Relaxed structures: InP/In0.5Ga0.5As on InAs0.25P0.75(001)

Each layer is strained to the substrate's lattice, and an alloy is one quasirandom cell.

A superlattice of the two layers (As24Ga12In36P24), relaxed in r2SCAN:
96
Lattice="8.3934 0 0 0 8.3934 0 0 0 34.8921" pbc="T T T"
In 8.376 4.219 0.715
In 4.214 8.371 0.721
In 8.377 8.371 0.714
In 4.213 4.221 0.762
P 2.087 4.218 2.176
P 6.307 4.201 2.213
P 2.096 8.372 2.162
P 6.297 8.39 2.199
In 2.095 2.095 3.615
In 6.299 2.095 3.656
In 2.095 6.299 3.657
In 6.299 6.299 3.666
P 0.011 2.098 5.1
P 4.187 2.099 5.094
P 0.003 6.297 5.118
P 4.194 6.296 5.111
In 0.004 0.005 6.566
In 4.194 0.005 6.562
In 0.004 4.193 6.566
In 4.194 4.193 6.563
P 2.098 0.002 8.021
P 6.296 0.003 8.017
P 2.099 4.197 8.027
P 6.295 4.196 8.022
In 2.097 2.096 9.48
In 6.298 2.096 9.48
In 2.097 6.3 9.48
In 6.298 6.299 9.48
P 0.002 2.096 10.941
P 4.197 2.088 10.93
P 0.003 6.299 10.946
P 4.196 6.307 10.934
In 0.005 0.004 12.409
In 4.193 0.004 12.409
In 0.005 4.195 12.399
In 4.193 4.195 12.365
P 2.117 4.187 13.842
P 6.278 4.194 13.824
P 2.099 0.012 13.882
P 6.296 0.004 13.865
In 2.119 2.117 15.344
In 6.277 2.118 15.304
In 2.117 6.278 15.3
In 6.277 6.278 15.292
P 8.39 6.205 16.723
P 4.22 2.095 16.829
P 8.374 2.194 16.76
P 4.201 6.297 16.791
Ga 8.374 4.216 18.039
Ga 4.212 4.214 18.051
Ga 4.216 8.373 18.071
In 8.374 8.38 18.103
As 2.096 4.199 19.352
As 6.292 4.275 19.43
As 2.216 0.002 19.48
As 6.176 8.305 19.557
Ga 6.25 6.248 20.925
In 2.144 2.144 20.972
In 6.256 2.135 20.974
In 2.134 6.253 20.968
As 8.272 6.29 22.332
As 0.004 2.091 22.466
As 4.312 6.183 22.457
As 4.2 2.204 22.591
Ga 4.237 4.234 23.967
In 8.353 4.234 23.955
In 8.346 8.345 23.963
In 4.236 8.351 23.969
As 2.203 4.302 25.354
As 6.189 4.199 25.471
As 2.094 8.279 25.471
As 6.291 0.004 25.591
Ga 2.138 6.251 26.849
In 2.133 2.131 26.857
Ga 6.253 2.14 26.883
Ga 6.26 6.26 26.865
As 0.002 6.18 28.145
As 8.287 2.212 28.254
As 4.2 6.29 28.265
As 4.298 2.099 28.375
In 8.358 8.356 29.627
Ga 4.229 4.232 29.673
Ga 8.357 4.236 29.65
Ga 4.235 8.355 29.676
As 2.092 4.201 30.95
As 2.188 0.001 31.022
As 6.297 4.308 31.073
As 6.21 8.283 31.146
In 2.118 2.122 32.546
In 2.114 6.277 32.55
In 6.279 2.119 32.555
Ga 6.278 6.277 32.579
As 4.287 6.274 34.032
As 8.302 6.295 33.996
As 0.004 2.099 34.08
As 4.195 2.118 34.119
